Relaxed structures from a DFT study of N on Cl's site in free-standing monolayer ZrNCl (β)

They can include metastable forms and reference structures, such as a clean host or a free molecule. Learned potentials proposed many of the starting structures, and made any amorphous part.

A slab (Cl53N55Zr54, charge +1, net moment 1 μB), relaxed in HSE06:
162
Lattice="16.2183 9.3637 0 -16.2183 9.3637 0 0 0 22" pbc="T T F"
Cl -3.584 2.078 7.896
Cl 0.013 2.073 7.913
Cl 3.566 2.063 7.925
Cl -9.03 5.227 7.892
Cl -5.41 5.205 7.881
Cl -1.789 5.186 7.896
Cl 1.802 5.172 7.914
Cl 5.398 5.182 7.894
Cl 9.005 5.198 7.883
Cl -7.24 8.328 7.892
Cl -3.609 8.316 7.881
Cl 0.001 8.308 7.888
Cl 3.603 8.325 7.88
Cl 7.212 8.325 7.878
Cl 10.826 8.33 7.888
Cl 14.442 8.338 7.914
Cl -14.42 8.365 7.925
Cl -10.892 8.369 7.95
Cl -9.044 11.436 7.907
Cl -5.421 11.439 7.88
Cl -1.801 11.44 7.877
Cl 1.803 11.451 7.883
Cl 5.404 11.46 7.88
Cl 9.014 11.453 7.881
Cl -3.606 14.566 7.88
Cl 0.013 14.583 7.894
Cl 3.595 14.599 7.907
Zr 1.767 1.061 9.682
Zr -7.216 4.169 9.675
Zr -3.617 4.169 9.668
Zr 0.001 4.175 9.709
Zr 3.628 4.18 9.699
Zr -12.633 7.305 9.74
Zr -9.023 7.29 9.698
Zr -5.417 7.286 9.675
Zr -1.807 7.285 9.678
Zr 1.805 7.291 9.684
Zr 5.416 7.297 9.669
Zr 9.011 7.284 9.673
Zr -10.841 10.41 9.74
Zr -7.221 10.404 9.681
Zr -3.613 10.398 9.668
Zr -0.001 10.403 9.673
Zr 3.606 10.41 9.671
Zr 7.209 10.415 9.668
Zr 10.808 10.407 9.678
Zr 14.406 10.396 9.709
Zr -9.005 13.523 9.684
Zr -5.41 13.521 9.671
Zr -1.809 13.509 9.669
Zr 1.806 13.522 9.684
Zr 5.4 13.537 9.681
Zr -3.61 16.64 9.684
Zr -0.004 16.617 9.699
N -5.409 3.126 10.126
N -1.798 3.119 10.143
N -7.218 6.248 10.132
N -3.609 6.243 10.126
N -0.001 6.24 10.144
N 7.21 6.241 10.125
N 10.81 6.24 10.125
N 3.613 6.263 10.126
N -5.417 9.361 10.123
N -1.805 9.36 10.123
N 1.803 9.367 10.125
N 5.41 9.376 10.118
N 9.012 9.368 10.123
N 12.616 9.366 10.144
N -7.212 12.482 10.129
N -3.613 12.475 10.118
N 0.002 12.484 10.125
N 3.604 12.49 10.129
N 7.205 12.496 10.123
N -1.816 15.588 10.126
N 1.806 3.113 10.187
N -10.829 6.257 10.151
N -16.209 9.364 10.187
N -9.031 9.371 10.151
N -10.812 12.474 10.156
N 1.812 15.612 10.156
N -12.719 9.425 10.263
N -7.209 4.165 11.828
N -3.612 4.166 11.821
N 3.674 4.228 11.844
N 7.217 4.167 11.837
N -9.011 7.283 11.848
N -5.409 7.282 11.828
N -1.812 7.285 11.834
N 1.803 7.291 11.836
N 5.425 7.306 11.823
N 9.012 7.288 11.825
N 12.608 7.278 11.836
N -7.207 10.404 11.833
N -3.611 10.396 11.822
N -0.003 10.4 11.825
N 3.606 10.407 11.824
N 7.212 10.414 11.822
N 10.806 10.412 11.834
N -5.407 13.522 11.824
N -1.813 13.497 11.823
N 1.802 13.515 11.837
N 5.407 13.525 11.833
N -0.023 16.552 11.844
N -0.017 4.181 11.885
N -12.601 7.291 11.88
N -10.812 10.389 11.88
N 14.391 10.409 11.885
N 1.724 1.086 12.109
Zr -1.844 3.146 12.249
Zr 5.433 3.137 12.313
Zr 1.844 3.291 12.317
Zr -7.209 6.243 12.284
Zr 10.805 6.237 12.277
Zr -3.615 6.253 12.278
Zr -0.012 6.279 12.297
Zr 3.637 6.295 12.284
Zr 7.217 6.252 12.279
Zr -8.995 9.362 12.301
Zr -5.409 9.362 12.278
Zr -1.809 9.369 12.277
Zr 1.804 9.373 12.277
Zr 5.414 9.381 12.274
Zr 9.002 9.367 12.277
Zr 12.577 9.356 12.298
Zr -7.202 12.485 12.283
Zr -3.615 12.469 12.274
Zr -0.003 12.472 12.279
Zr 3.607 12.479 12.283
Zr 7.208 12.488 12.278
Zr 10.798 12.49 12.278
Zr -1.831 15.552 12.284
Zr 1.802 15.575 12.313
Zr 5.415 15.594 12.301
Zr -0.126 18.606 12.317
Zr -12.57 9.338 12.396
N 0.912 1.554 13.102
Cl -3.582 2.096 14.088
Cl 3.675 2.126 14.117
Cl -5.402 5.2 14.071
Cl -1.805 5.175 14.088
Cl 1.805 5.242 14.112
Cl 5.434 5.237 14.09
Cl 9.018 5.208 14.073
Cl -10.796 8.314 14.123
Cl -7.199 8.321 14.082
Cl -3.608 8.32 14.073
Cl -0.007 8.33 14.08
Cl 3.614 8.34 14.076
Cl 7.215 8.336 14.07
Cl 10.803 8.326 14.08
Cl -5.403 11.441 14.073
Cl -1.81 11.432 14.07
Cl 1.801 11.434 14.073
Cl 5.411 11.444 14.073
Cl 9.012 11.449 14.073
Cl -8.987 11.453 14.089
Cl -3.614 14.549 14.076
Cl -0.016 14.524 14.091
Cl 3.609 14.542 14.089
Cl 7.214 14.559 14.082
Cl 1.798 17.602 14.117
Cl -1.836 17.664 14.112

A slab (Cl53N55Zr54, net moment 2 μB), relaxed in HSE06:
162
Lattice="16.2183 9.3637 0 -16.2183 9.3637 0 0 0 22" pbc="T T F"
Cl -0.005 2.084 7.894
Cl 3.603 2.082 7.903
Cl -9.012 5.203 7.901
Cl -5.41 5.204 7.896
Cl -1.805 5.208 7.893
Cl 1.802 5.207 7.9
Cl 5.406 5.204 7.905
Cl 9.009 5.203 7.904
Cl -14.418 8.323 7.903
Cl -10.813 8.324 7.903
Cl -7.21 8.325 7.902
Cl -3.606 8.326 7.901
Cl -0.002 8.326 7.902
Cl 3.603 8.328 7.902
Cl 7.207 8.325 7.903
Cl 10.809 8.324 7.902
Cl 14.412 8.321 7.9
Cl -9.01 11.445 7.903
Cl -5.408 11.445 7.903
Cl -1.804 11.444 7.904
Cl 1.8 11.445 7.904
Cl 5.404 11.446 7.903
Cl 9.006 11.445 7.901
Cl 12.607 11.444 7.893
Cl -3.609 14.564 7.902
Cl -0.002 14.564 7.905
Cl 3.604 14.565 7.903
Zr 1.8 1.042 9.696
Zr -7.213 4.163 9.7
Zr -3.613 4.167 9.688
Zr 0.001 4.166 9.691
Zr 3.606 4.165 9.709
Zr 7.207 4.162 9.704
Zr -12.616 7.284 9.705
Zr -9.013 7.284 9.703
Zr -5.41 7.286 9.7
Zr -1.804 7.285 9.7
Zr 1.802 7.286 9.703
Zr 5.405 7.285 9.703
Zr 9.008 7.284 9.704
Zr 12.612 7.282 9.703
Zr -10.814 10.405 9.705
Zr -7.211 10.406 9.703
Zr -3.606 10.405 9.703
Zr -0.002 10.405 9.704
Zr 3.602 10.406 9.704
Zr 7.206 10.405 9.703
Zr 10.809 10.404 9.7
Zr 14.413 10.401 9.691
Zr -5.408 13.526 9.704
Zr -1.805 13.525 9.703
Zr 1.8 13.526 9.705
Zr 5.403 13.526 9.703
Zr -0.002 16.644 9.709
N -0.006 0.003 10.146
N -5.41 3.123 10.144
N -1.809 3.125 10.133
N 1.797 3.125 10.145
N -7.21 6.243 10.148
N -3.607 6.245 10.144
N -0.002 6.244 10.146
N 3.603 6.25 10.148
N -12.616 9.364 10.149
N -5.408 9.365 10.149
N 12.612 9.365 10.147
N -10.811 12.484 10.15
N 7.206 12.486 10.149
N -1.809 15.604 10.148
N 1.804 15.606 10.15
N -10.813 6.242 10.15
N 7.208 6.244 10.151
N 10.81 6.243 10.151
N -9.01 9.364 10.15
N -1.804 9.363 10.151
N 1.801 9.366 10.151
N 5.405 9.366 10.151
N 9.01 9.366 10.15
N -7.21 12.486 10.151
N -3.607 12.484 10.151
N -0.002 12.484 10.151
N 3.602 12.486 10.151
N -1.818 1.055 11.846
N -3.609 4.164 11.841
N -0.02 4.169 11.846
N -14.399 10.394 11.843
N -7.209 4.162 11.852
N 3.62 4.175 11.854
N 7.208 4.164 11.856
N -12.614 7.282 11.856
N -9.011 7.283 11.854
N -5.407 7.283 11.852
N -1.806 7.281 11.854
N 1.798 7.283 11.855
N 5.407 7.286 11.855
N 9.01 7.286 11.856
N 12.612 7.286 11.855
N -10.811 10.404 11.856
N -7.209 10.405 11.855
N -3.606 10.404 11.855
N -0.003 10.403 11.856
N 3.602 10.405 11.855
N 7.207 10.406 11.855
N 10.812 10.409 11.854
N -5.407 13.526 11.855
N -1.804 13.524 11.855
N 1.8 13.524 11.856
N 5.405 13.525 11.855
N -0.004 16.626 11.853
Zr -0.018 0.014 12.306
Zr -5.41 3.124 12.295
Zr -1.814 3.129 12.263
Zr 1.781 3.13 12.305
Zr 5.404 3.125 12.303
Zr -10.814 6.243 12.301
Zr -7.21 6.244 12.298
Zr -3.608 6.244 12.295
Zr -0.004 6.248 12.3
Zr 3.606 6.243 12.301
Zr 7.207 6.244 12.302
Zr 10.811 6.244 12.302
Zr -12.609 9.361 12.306
Zr -9.011 9.365 12.301
Zr -5.408 9.365 12.301
Zr -1.805 9.365 12.301
Zr 1.8 9.364 12.302
Zr 5.405 9.365 12.302
Zr 9.008 9.365 12.301
Zr 12.608 9.365 12.3
Zr -7.21 12.486 12.302
Zr -3.606 12.485 12.302
Zr -0.002 12.485 12.302
Zr 3.602 12.486 12.302
Zr 7.206 12.486 12.3
Zr -1.802 15.604 12.301
Zr 1.797 15.607 12.303
N 0.281 1.919 13.504
Cl -3.572 2.089 14.1
Cl 3.597 2.082 14.102
Cl -9.008 5.201 14.101
Cl -5.402 5.199 14.096
Cl -1.793 5.17 14.1
Cl 1.785 5.193 14.101
Cl 5.409 5.208 14.107
Cl 9.011 5.205 14.102
Cl -14.421 8.328 14.102
Cl -10.809 8.321 14.105
Cl -7.207 8.322 14.101
Cl -3.605 8.318 14.101
Cl -0.006 8.321 14.103
Cl 3.601 8.323 14.103
Cl 7.208 8.327 14.102
Cl 10.812 8.329 14.103
Cl 14.415 8.343 14.101
Cl -9.009 11.445 14.103
Cl -5.407 11.444 14.102
Cl -1.805 11.443 14.102
Cl 1.8 11.443 14.103
Cl 5.406 11.445 14.102
Cl 9.014 11.448 14.101
Cl -3.606 14.568 14.103
Cl -0.004 14.561 14.107
Cl 3.604 14.564 14.103

A slab (Cl53N55Zr54), relaxed in HSE06:
162
Lattice="16.2183 9.3637 0 -16.2183 9.3637 0 0 0 22" pbc="T T F"
Cl -3.597 2.079 7.882
Cl 0.011 2.075 7.918
Cl 3.574 2.071 7.939
Cl -9.016 5.215 7.885
Cl -5.406 5.202 7.877
Cl -1.797 5.197 7.882
Cl 1.802 5.198 7.895
Cl 5.401 5.188 7.889
Cl -10.856 8.349 7.928
Cl -7.222 8.322 7.885
Cl -3.608 8.32 7.874
Cl -0.001 8.331 7.873
Cl 3.605 8.334 7.871
Cl 7.207 8.323 7.871
Cl 10.805 8.32 7.873
Cl 14.42 8.326 7.895
Cl -14.422 8.355 7.939
Cl -9.027 11.434 7.897
Cl -5.416 11.437 7.875
Cl -1.803 11.446 7.871
Cl 9.011 11.45 7.874
Cl 1.806 11.455 7.876
Cl 5.408 11.457 7.875
Cl -7.216 14.557 7.876
Cl -3.612 14.56 7.871
Cl 0.01 14.578 7.889
Cl 3.605 14.586 7.897
Zr -7.209 4.165 9.68
Zr -3.608 4.164 9.675
Zr 0.002 4.188 9.692
Zr 3.619 4.173 9.707
Zr -12.622 7.301 9.734
Zr -9.015 7.286 9.698
Zr -5.41 7.282 9.68
Zr -1.806 7.294 9.675
Zr 1.806 7.299 9.679
Zr 5.412 7.292 9.672
Zr 9.005 7.279 9.675
Zr -10.831 10.402 9.734
Zr -7.217 10.399 9.684
Zr -3.611 10.402 9.672
Zr 0.001 10.411 9.675
Zr 3.607 10.414 9.674
Zr 7.206 10.411 9.672
Zr 10.801 10.402 9.675
Zr 14.394 10.389 9.692
Zr -9.011 13.518 9.687
Zr -5.413 13.518 9.674
Zr -1.807 13.516 9.672
Zr 1.808 13.53 9.687
Zr 5.406 13.535 9.684
Zr -3.616 16.635 9.679
Zr -0.002 16.628 9.707
Zr 1.774 1.057 9.755
N -5.403 3.124 10.124
N -1.788 3.113 10.131
N -10.812 6.247 10.146
N -7.208 6.243 10.131
N -3.605 6.239 10.124
N 7.207 6.239 10.123
N -0.002 6.27 10.126
N 3.61 6.266 10.12
N -9.014 9.361 10.146
N -5.41 9.358 10.125
N -1.804 9.37 10.12
N 1.804 9.377 10.121
N 5.408 9.374 10.118
N 9.003 9.363 10.12
N 12.59 9.352 10.126
N -10.809 12.474 10.148
N -7.211 12.478 10.129
N -3.612 12.478 10.119
N 0.003 12.488 10.123
N 3.608 12.491 10.129
N 7.211 12.491 10.125
N -5.417 15.598 10.121
N -1.819 15.59 10.12
N 1.813 15.608 10.148
N 1.782 3.144 10.17
N -12.661 9.391 10.229
N 16.189 9.369 10.17
N -7.203 4.16 11.831
N -3.596 4.157 11.822
N 3.674 4.221 11.838
N -9.002 7.278 11.849
N -5.402 7.279 11.831
N -1.818 7.297 11.831
N 1.808 7.299 11.833
N 5.422 7.301 11.824
N 9.009 7.285 11.827
N -7.2 10.402 11.836
N -3.609 10.401 11.825
N -0.002 10.404 11.827
N 3.608 10.408 11.827
N 7.208 10.41 11.825
N 10.792 10.411 11.831
N -8.999 13.529 11.839
N -5.408 13.52 11.827
N -1.81 13.502 11.824
N 1.804 13.514 11.839
N 5.412 13.519 11.836
N -3.615 16.633 11.833
N -0.016 16.556 11.838
N -0.037 4.236 11.865
N -10.788 10.398 11.874
N 14.333 10.399 11.865
N 3.622 16.629 11.874
N -14.39 10.389 11.99
Zr -1.803 3.122 12.231
Zr -5.407 3.123 12.276
Zr 5.419 3.131 12.307
Zr 1.78 3.258 12.312
Zr -7.204 6.24 12.284
Zr -3.605 6.242 12.276
Zr 7.213 6.245 12.278
Zr -0.012 6.295 12.287
Zr 3.631 6.274 12.276
Zr 12.562 9.348 12.287
Zr 16.088 9.315 12.312
Zr -8.995 9.362 12.299
Zr -5.404 9.36 12.279
Zr -1.808 9.375 12.276
Zr 1.806 9.375 12.275
Zr 5.41 9.375 12.274
Zr 8.997 9.363 12.276
Zr -7.205 12.482 12.284
Zr -3.612 12.476 12.274
Zr 0 12.48 12.278
Zr 3.608 12.484 12.284
Zr 7.212 12.485 12.279
Zr -5.414 15.597 12.275
Zr -1.816 15.568 12.276
Zr 1.8 15.591 12.308
Zr 5.415 15.594 12.299
Zr -12.57 9.338 12.388
N 0.869 1.579 12.994
Cl -3.587 2.093 14.092
Cl -5.396 5.197 14.077
Cl -1.804 5.181 14.092
Cl 1.796 5.236 14.103
Cl 5.434 5.238 14.097
Cl 9.02 5.207 14.081
Cl -10.776 8.302 14.129
Cl -7.189 8.318 14.089
Cl -3.604 8.322 14.08
Cl -0.007 8.34 14.086
Cl 3.613 8.337 14.081
Cl 7.212 8.333 14.078
Cl 10.794 8.321 14.086
Cl 14.384 8.312 14.103
Cl -5.398 11.442 14.081
Cl -1.808 11.436 14.078
Cl 1.802 11.434 14.081
Cl 5.413 11.439 14.081
Cl 9.011 11.445 14.08
Cl -12.535 11.477 14.112
Cl -8.973 11.452 14.098
Cl -0.017 14.523 14.097
Cl 3.616 14.53 14.098
Cl -3.612 14.551 14.081
Cl 7.222 14.552 14.089
Cl 1.814 17.602 14.112

A slab (Cl53N55Zr54, charge -1, net moment 1 μB), relaxed in HSE06:
162
Lattice="16.2183 9.3637 0 -16.2183 9.3637 0 0 0 22" pbc="T T F"
Cl -3.596 2.079 7.872
Cl 0.011 2.075 7.911
Cl 3.573 2.071 7.931
Cl -9.018 5.217 7.876
Cl -5.407 5.202 7.871
Cl -1.796 5.196 7.874
Cl 1.801 5.196 7.887
Cl 5.4 5.187 7.884
Cl -7.225 8.322 7.877
Cl -3.608 8.32 7.865
Cl 0 8.33 7.867
Cl 3.605 8.333 7.865
Cl 7.206 8.323 7.863
Cl 10.806 8.32 7.868
Cl 14.421 8.326 7.888
Cl -14.422 8.355 7.93
Cl -10.859 8.35 7.924
Cl -9.029 11.434 7.889
Cl -5.417 11.437 7.869
Cl -1.803 11.446 7.864
Cl 9.011 11.45 7.866
Cl 1.806 11.456 7.869
Cl 5.407 11.457 7.87
Cl -7.216 14.557 7.87
Cl -3.612 14.56 7.863
Cl 0.01 14.578 7.884
Cl 3.604 14.587 7.89
Zr -7.213 4.166 9.685
Zr -3.607 4.162 9.679
Zr 0.004 4.19 9.696
Zr 3.615 4.173 9.713
Zr -12.626 7.301 9.739
Zr -9.015 7.284 9.704
Zr -5.41 7.285 9.685
Zr -1.809 7.293 9.68
Zr 1.807 7.295 9.686
Zr 5.413 7.295 9.679
Zr 9.002 7.28 9.681
Zr -10.831 10.405 9.739
Zr -7.22 10.4 9.69
Zr -3.61 10.4 9.678
Zr 0.001 10.412 9.681
Zr 3.604 10.414 9.68
Zr 7.207 10.409 9.678
Zr 10.802 10.405 9.68
Zr 14.393 10.39 9.696
Zr -9.01 13.516 9.693
Zr -5.412 13.521 9.68
Zr -1.81 13.515 9.678
Zr 1.809 13.528 9.693
Zr 5.406 13.538 9.69
Zr -3.613 16.634 9.686
Zr -0.002 16.631 9.712
Zr 1.775 1.055 9.759
N -5.407 3.13 10.12
N -1.784 3.113 10.127
N -7.204 6.243 10.128
N -3.61 6.234 10.12
N 7.203 6.233 10.122
N 10.801 6.24 10.12
N -10.817 6.254 10.144
N -0.005 6.274 10.123
N 3.617 6.264 10.118
N 12.587 9.349 10.124
N -9.02 9.358 10.144
N -5.413 9.365 10.121
N -1.798 9.368 10.118
N 1.8 9.371 10.119
N 5.404 9.38 10.117
N 9.01 9.363 10.118
N -10.812 12.479 10.147
N -7.206 12.477 10.126
N -3.617 12.473 10.116
N 0.001 12.494 10.122
N 3.614 12.491 10.127
N 7.206 12.486 10.122
N -1.812 15.588 10.118
N 1.809 15.605 10.147
N 1.779 3.137 10.168
N -12.659 9.392 10.228
N 16.189 9.374 10.168
N -7.197 4.162 11.835
N -3.6 4.162 11.826
N 3.674 4.218 11.845
N 7.214 4.17 11.844
N -5.405 7.273 11.836
N -1.812 7.297 11.836
N 1.804 7.302 11.838
N 5.419 7.296 11.83
N 9.016 7.286 11.832
N 12.601 7.275 11.838
N -7.196 10.403 11.841
N -3.615 10.405 11.83
N -0.004 10.398 11.832
N 3.613 10.409 11.833
N 7.205 10.416 11.83
N 10.791 10.406 11.836
N -5.41 13.515 11.833
N -1.805 13.505 11.83
N 1.8 13.519 11.844
N 5.409 13.516 11.841
N -0.017 16.557 11.844
N -0.036 4.229 11.867
N -9.008 7.283 11.853
N -10.792 10.395 11.879
N 14.341 10.401 11.867
N 3.624 16.631 11.879
N -14.394 10.393 12
Zr -1.806 3.123 12.227
Zr -5.406 3.121 12.272
Zr 5.419 3.13 12.306
Zr 1.779 3.253 12.309
Zr -7.207 6.24 12.279
Zr -3.604 6.244 12.272
Zr 7.214 6.247 12.275
Zr -0.011 6.292 12.283
Zr 3.627 6.272 12.274
Zr 16.093 9.319 12.308
Zr -8.994 9.364 12.295
Zr -5.404 9.357 12.274
Zr -1.811 9.375 12.271
Zr 1.807 9.376 12.272
Zr 5.411 9.373 12.271
Zr 8.995 9.364 12.271
Zr 12.565 9.351 12.283
Zr -7.208 12.483 12.28
Zr -3.61 12.478 12.271
Zr 0.001 12.477 12.274
Zr 3.605 12.484 12.28
Zr 7.213 12.488 12.275
Zr -5.413 15.595 12.272
Zr -1.817 15.569 12.274
Zr 1.8 15.593 12.306
Zr 5.415 15.593 12.295
Zr -12.572 9.339 12.388
N 0.869 1.579 13.013
Cl -3.582 2.093 14.102
Cl -5.396 5.196 14.083
Cl -1.801 5.178 14.102
Cl 1.794 5.231 14.116
Cl 5.433 5.238 14.106
Cl 9.019 5.208 14.09
Cl -10.778 8.303 14.137
Cl -7.191 8.317 14.098
Cl -3.605 8.321 14.09
Cl -0.007 8.338 14.093
Cl 3.611 8.336 14.09
Cl 7.213 8.334 14.088
Cl 10.796 8.322 14.093
Cl 14.388 8.318 14.114
Cl -5.399 11.441 14.088
Cl -1.809 11.435 14.087
Cl 1.802 11.434 14.091
Cl 5.412 11.44 14.088
Cl 9.012 11.446 14.089
Cl -12.533 11.475 14.123
Cl -8.974 11.452 14.108
Cl -0.017 14.525 14.105
Cl 3.616 14.531 14.107
Cl -3.611 14.553 14.091
Cl 7.221 14.554 14.099
Cl 1.817 17.602 14.124

A slab (Cl53N55Zr54, charge +2), relaxed in rev-vdW-DF2:
162
Lattice="16.242 9.3773 0 -16.242 9.3773 0 0 0 22" pbc="T T F"
Cl -0.037 2.107 7.843
Cl 3.618 2.096 7.837
Cl 1.8 17.7 7.836
Cl -3.567 2.077 7.911
Cl 1.807 5.128 7.937
Cl -9.049 5.244 7.887
Cl -5.411 5.208 7.882
Cl -1.777 5.177 7.912
Cl 5.401 5.185 7.891
Cl -7.262 8.341 7.887
Cl -3.612 8.315 7.878
Cl 0.007 8.296 7.888
Cl 3.607 8.325 7.874
Cl 7.23 8.338 7.869
Cl 10.864 8.35 7.887
Cl -10.937 8.399 7.947
Cl 14.509 8.375 7.935
Cl -1.801 11.449 7.869
Cl -9.068 11.451 7.902
Cl -5.431 11.451 7.872
Cl 1.807 11.464 7.874
Cl 5.415 11.481 7.872
Cl 9.039 11.473 7.878
Cl -7.221 14.583 7.874
Cl -3.602 14.594 7.873
Cl 0.015 14.61 7.89
Cl 3.597 14.63 7.901
Zr 1.778 1.057 9.439
Zr -1.789 1.035 9.734
Zr -7.223 4.176 9.67
Zr -3.617 4.172 9.674
Zr 0.015 4.157 9.736
Zr 3.637 4.182 9.702
Zr -12.658 7.321 9.729
Zr -9.039 7.302 9.691
Zr -5.424 7.293 9.67
Zr -1.805 7.284 9.679
Zr 1.81 7.298 9.685
Zr 5.43 7.311 9.658
Zr 9.03 7.297 9.664
Zr -10.864 10.428 9.73
Zr -7.233 10.417 9.671
Zr -3.617 10.405 9.658
Zr 0 10.412 9.664
Zr 3.615 10.424 9.659
Zr 7.227 10.433 9.658
Zr 10.836 10.424 9.678
Zr -9.013 13.546 9.671
Zr -5.415 13.538 9.659
Zr -1.812 13.523 9.657
Zr 1.809 13.535 9.671
Zr 5.408 13.559 9.671
Zr 0.002 16.64 9.701
Zr -3.611 16.664 9.684
N -5.41 3.131 10.137
N -3.612 6.246 10.137
N 7.224 6.25 10.125
N -7.234 6.26 10.136
N 3.621 6.266 10.131
N -5.429 9.372 10.124
N -1.805 9.364 10.125
N 1.809 9.377 10.127
N 5.423 9.392 10.116
N 9.034 9.385 10.125
N -7.224 12.499 10.127
N -3.617 12.488 10.115
N 0.005 12.499 10.124
N 3.611 12.509 10.127
N 7.216 12.519 10.124
N -5.412 15.625 10.126
N -1.812 15.612 10.13
N 1.829 3.015 10.236
N -1.788 3.116 10.172
N 0.008 6.224 10.162
N -10.86 6.278 10.152
N -16.134 9.411 10.233
N -9.062 9.392 10.152
N 12.66 9.385 10.161
N -10.832 12.489 10.161
N 1.816 15.639 10.16
N -12.814 9.483 10.268
N -7.217 4.172 11.843
N -3.61 4.168 11.849
N 7.227 4.171 11.845
N -5.417 7.29 11.843
N 5.441 7.324 11.832
N 9.028 7.299 11.836
N -7.226 10.414 11.843
N -3.617 10.404 11.831
N -0.002 10.412 11.836
N 3.615 10.425 11.833
N 7.229 10.434 11.831
N -5.416 13.538 11.832
N -1.818 13.507 11.832
N 1.806 13.536 11.845
N 5.415 13.554 11.842
N 0.009 4.169 11.92
N 3.693 4.253 11.864
N -12.625 7.331 11.889
N -9.029 7.297 11.86
N -1.807 7.289 11.853
N 1.809 7.303 11.855
N -10.857 10.394 11.89
N 10.831 10.423 11.853
N 14.441 10.411 11.919
N -0.031 16.555 11.863
N -3.615 16.663 11.854
Zr -1.85 3.152 12.298
Zr -7.219 6.252 12.308
Zr -3.619 6.263 12.309
Zr -0.006 6.292 12.332
Zr 3.654 6.33 12.314
Zr 7.234 6.264 12.299
Zr -9.011 9.374 12.321
Zr -5.419 9.372 12.299
Zr -1.811 9.38 12.299
Zr 1.809 9.392 12.299
Zr 5.429 9.404 12.293
Zr 9.018 9.381 12.299
Zr 12.593 9.363 12.331
Zr -10.786 12.524 12.334
Zr -7.209 12.5 12.301
Zr -3.624 12.477 12.292
Zr -0.003 12.484 12.298
Zr 3.617 12.497 12.301
Zr 7.221 12.51 12.299
Zr 10.813 12.507 12.309
Zr -5.424 15.618 12.299
Zr -1.85 15.551 12.313
Zr 1.808 15.583 12.333
Zr 5.424 15.62 12.321
N 1.58 1.172 12.399
Zr 1.896 3.355 12.383
Zr -12.6 9.358 12.396
Zr -0.154 18.563 12.381
N 0.745 1.653 13.217
Cl -3.58 2.089 14.118
Cl 3.665 2.142 14.15
Cl -9.022 5.21 14.103
Cl -5.409 5.206 14.098
Cl -1.795 5.183 14.119
Cl 5.445 5.244 14.112
Cl -10.833 8.338 14.134
Cl -7.219 8.334 14.103
Cl -3.612 8.331 14.096
Cl -0.003 8.347 14.104
Cl 7.227 8.35 14.09
Cl 10.816 8.332 14.104
Cl 3.628 8.365 14.1
Cl -1.812 11.446 14.09
Cl -9.016 11.463 14.106
Cl -5.418 11.452 14.092
Cl 1.807 11.457 14.092
Cl 5.42 11.469 14.091
Cl 9.026 11.466 14.096
Cl -0.013 14.542 14.111
Cl -7.215 14.587 14.092
Cl -3.626 14.555 14.099
Cl 3.612 14.581 14.105
Cl 1.784 17.639 14.148
Cl 1.829 5.287 14.164
Cl -1.858 17.653 14.163
